Relaxed structures from a DFT study of CH3N(CH)CH adsorbed on Mo(110)

They can include metastable forms and reference structures, such as a clean host or a free molecule. Learned potentials proposed many of the starting structures, and made any amorphous part.

A slab (C3H5Mo64N), relaxed in rev-vdW-DF2 with the first 32 atoms held:
73
Lattice="10.9074 0 0 -3.6358 10.2836 0 0 0 25" pbc="T T F"
Mo 0 0 6
Mo 2.727 0 6
Mo 5.454 0 6
Mo 8.181 0 6
Mo -0.909 2.571 6
Mo 1.818 2.571 6
Mo 4.545 2.571 6
Mo 7.272 2.571 6
Mo -1.818 5.142 6
Mo 0.909 5.142 6
Mo 3.636 5.142 6
Mo 6.363 5.142 6
Mo -2.727 7.713 6
Mo 0 7.713 6
Mo 2.727 7.713 6
Mo 5.454 7.713 6
Mo 0.909 1.285 8.226
Mo 3.636 1.285 8.226
Mo 6.363 1.285 8.226
Mo 9.089 1.285 8.226
Mo 0 3.856 8.226
Mo 2.727 3.856 8.226
Mo 5.454 3.856 8.226
Mo 8.181 3.856 8.226
Mo -0.909 6.427 8.226
Mo 1.818 6.427 8.226
Mo 4.545 6.427 8.226
Mo 7.272 6.427 8.226
Mo -1.818 8.998 8.226
Mo 0.909 8.998 8.226
Mo 3.636 8.998 8.226
Mo 6.363 8.998 8.226
Mo 5.467 0.014 10.442
Mo 9.082 5.11 10.427
Mo 1.816 2.569 10.456
Mo 4.545 2.57 10.459
Mo 7.269 2.564 10.469
Mo 9.994 2.56 10.461
Mo 0.896 5.127 10.458
Mo 3.628 5.143 10.462
Mo 6.367 5.143 10.46
Mo -2.712 7.694 10.476
Mo 0.013 7.693 10.483
Mo 2.717 7.721 10.481
Mo 5.46 7.715 10.455
Mo -0.904 10.279 10.464
Mo 4.548 10.277 10.473
Mo 7.269 10.282 10.451
Mo 0.905 1.299 12.602
Mo 3.641 1.306 12.6
Mo 6.353 1.306 12.597
Mo 9.09 1.275 12.6
Mo 2.739 3.849 12.61
Mo 0.013 3.878 12.606
Mo 5.469 3.854 12.605
Mo 8.213 3.874 12.592
Mo 4.586 6.406 12.596
Mo 7.286 6.43 12.595
Mo 3.657 8.992 12.609
Mo 6.354 8.991 12.612
Mo -1.888 9.066 12.608
Mo -0.864 6.441 12.691
Mo 1.905 6.382 12.697
Mo 0.887 9.048 12.672
C -0.552 7.948 14.156
C 1.866 7.782 14.298
H -1.401 8.459 14.699
N 0.668 8.376 14.763
H 2.707 8.05 14.962
H -0.182 9.931 15.902
C 0.65 9.218 15.969
H 1.595 9.77 16.034
H 0.524 8.575 16.855

A slab (C3H5Mo64N), relaxed in rev-vdW-DF2 with the first 32 atoms held:
73
Lattice="10.9074 0 0 -3.6358 10.2836 0 0 0 25" pbc="T T F"
Mo 0 0 6
Mo 2.727 0 6
Mo 5.454 0 6
Mo 8.181 0 6
Mo -0.909 2.571 6
Mo 1.818 2.571 6
Mo 4.545 2.571 6
Mo 7.272 2.571 6
Mo -1.818 5.142 6
Mo 0.909 5.142 6
Mo 3.636 5.142 6
Mo 6.363 5.142 6
Mo -2.727 7.713 6
Mo 0 7.713 6
Mo 2.727 7.713 6
Mo 5.454 7.713 6
Mo 0.909 1.285 8.226
Mo 3.636 1.285 8.226
Mo 6.363 1.285 8.226
Mo 9.089 1.285 8.226
Mo 0 3.856 8.226
Mo 2.727 3.856 8.226
Mo 5.454 3.856 8.226
Mo 8.181 3.856 8.226
Mo -0.909 6.427 8.226
Mo 1.818 6.427 8.226
Mo 4.545 6.427 8.226
Mo 7.272 6.427 8.226
Mo -1.818 8.998 8.226
Mo 0.909 8.998 8.226
Mo 3.636 8.998 8.226
Mo 6.363 8.998 8.226
Mo 0.937 5.16 10.428
Mo 4.536 10.266 10.442
Mo 2.724 0.007 10.461
Mo 5.455 0.001 10.459
Mo 10.896 0.007 10.481
Mo -0.886 2.565 10.482
Mo 1.827 2.587 10.458
Mo 4.545 2.574 10.456
Mo 7.278 2.568 10.464
Mo -1.795 5.134 10.476
Mo 3.645 5.15 10.461
Mo 6.363 5.145 10.451
Mo 0.001 7.708 10.46
Mo 2.733 7.718 10.469
Mo 5.461 7.712 10.473
Mo 8.18 7.706 10.454
Mo 3.646 1.277 12.61
Mo 6.345 1.274 12.6
Mo 2.711 3.836 12.606
Mo 5.44 3.856 12.602
Mo 8.093 3.9 12.608
Mo -0.907 6.414 12.595
Mo 1.812 6.391 12.593
Mo 4.554 6.43 12.6
Mo 7.275 6.438 12.612
Mo -1.785 8.968 12.595
Mo 0.917 8.984 12.606
Mo 3.613 9.002 12.598
Mo 6.376 8.979 12.608
Mo 0.979 1.219 12.698
Mo 9.036 1.29 12.671
Mo 0.002 3.81 12.69
C 9.591 3.016 14.156
C 10.556 0.793 14.3
H 8.826 3.646 14.698
N 9.595 1.724 14.764
H 6.947 10.195 14.965
H 7.844 2.011 15.898
H 8.569 0.38 16.011
C 8.787 1.454 15.963
H 9.351 1.768 16.856

A slab (C3H5Mo64N), relaxed in rev-vdW-DF2 with the first 32 atoms held:
73
Lattice="10.9074 0 0 -3.6358 10.2836 0 0 0 25" pbc="T T F"
Mo 0 0 6
Mo 2.727 0 6
Mo 5.454 0 6
Mo 8.181 0 6
Mo -0.909 2.571 6
Mo 1.818 2.571 6
Mo 4.545 2.571 6
Mo 7.272 2.571 6
Mo -1.818 5.142 6
Mo 0.909 5.142 6
Mo 3.636 5.142 6
Mo 6.363 5.142 6
Mo -2.727 7.713 6
Mo 0 7.713 6
Mo 2.727 7.713 6
Mo 5.454 7.713 6
Mo 0.909 1.285 8.226
Mo 3.636 1.285 8.226
Mo 6.363 1.285 8.226
Mo 9.089 1.285 8.226
Mo 0 3.856 8.226
Mo 2.727 3.856 8.226
Mo 5.454 3.856 8.226
Mo 8.181 3.856 8.226
Mo -0.909 6.427 8.226
Mo 1.818 6.427 8.226
Mo 4.545 6.427 8.226
Mo 7.272 6.427 8.226
Mo -1.818 8.998 8.226
Mo 0.909 8.998 8.226
Mo 3.636 8.998 8.226
Mo 6.363 8.998 8.226
Mo -0.904 2.571 10.45
Mo 0.905 5.147 10.45
Mo 4.546 10.279 10.45
Mo 1.812 2.564 10.459
Mo 4.534 2.56 10.464
Mo 7.275 2.569 10.454
Mo -1.813 5.144 10.456
Mo 3.651 5.131 10.482
Mo 6.369 5.156 10.463
Mo -2.722 7.711 10.474
Mo -0.004 7.715 10.461
Mo 2.721 7.715 10.45
Mo 5.458 7.721 10.458
Mo -3.633 10.282 10.472
Mo -0.905 10.28 10.473
Mo 1.818 10.278 10.457
Mo 6.425 1.237 12.6
Mo 0.914 1.288 12.586
Mo 3.678 1.298 12.621
Mo 9.094 1.282 12.613
Mo 8.246 3.814 12.6
Mo -0.002 3.857 12.612
Mo -0.921 6.424 12.6
Mo 1.81 6.432 12.616
Mo 7.275 6.385 12.619
Mo -1.816 8.997 12.612
Mo 0.908 9.012 12.6
Mo 3.635 8.998 12.613
Mo 6.361 8.991 12.586
Mo 5.574 3.772 12.659
Mo 2.667 3.936 12.661
Mo 4.449 6.454 12.663
C 3.944 3.397 14.251
C 5.373 5.428 14.258
N 5.028 4.151 14.781
H 3.811 2.498 14.89
H 6.173 5.853 14.9
H 5.755 2.542 15.938
H 6.784 4.002 15.942
C 5.75 3.639 15.964
H 5.241 3.995 16.872
